Relaxed surfaces of LuZnGaO4 (C2/m)

Miller indices refer to the conventional cell with roughly a = 16.9 Å, b = 3.4 Å, c = 5.9 Å, beta = 96.6°. A slab's termination, or an adsorbate's site, needn't be the most stable one. Unless it was free, the lattice is the bulk crystal's, which may come from another functional.

A (100) slab (4 Ga, 4 Lu, 16 O and 4 Zn atoms), relaxed in r2SCAN:
28
Lattice="3.3773 0 0 0 5.8461 0 0 0 30.4628" pbc="T T F"
O 0 3.075 7.595
O 1.689 0.348 7.765
Ga 0 1.275 8.028
Zn 1.689 4.06 7.996
O 0 1.268 9.911
O 1.689 4.068 9.997
Lu 1.689 0.211 10.913
Lu 0 3.17 11.113
O 0 5.169 12.007
O 1.689 2.109 12.138
Ga 1.689 2.176 14.048
Zn 0 5.136 13.973
O 0 3.115 14.148
O 1.689 0.289 14.375
O 1.689 2.209 16.088
O 0 5.229 16.314
Ga 1.689 0.321 16.415
Zn 0 3.208 16.49
O 1.689 0.389 18.325
O 0 3.175 18.455
Lu 0 5.174 19.35
Lu 1.689 2.286 19.55
O 1.689 4.276 20.465
O 0 1.23 20.552
Ga 0 1.223 22.435
Zn 1.689 4.284 22.467
O 1.689 2.149 22.698
O 0 5.269 22.868
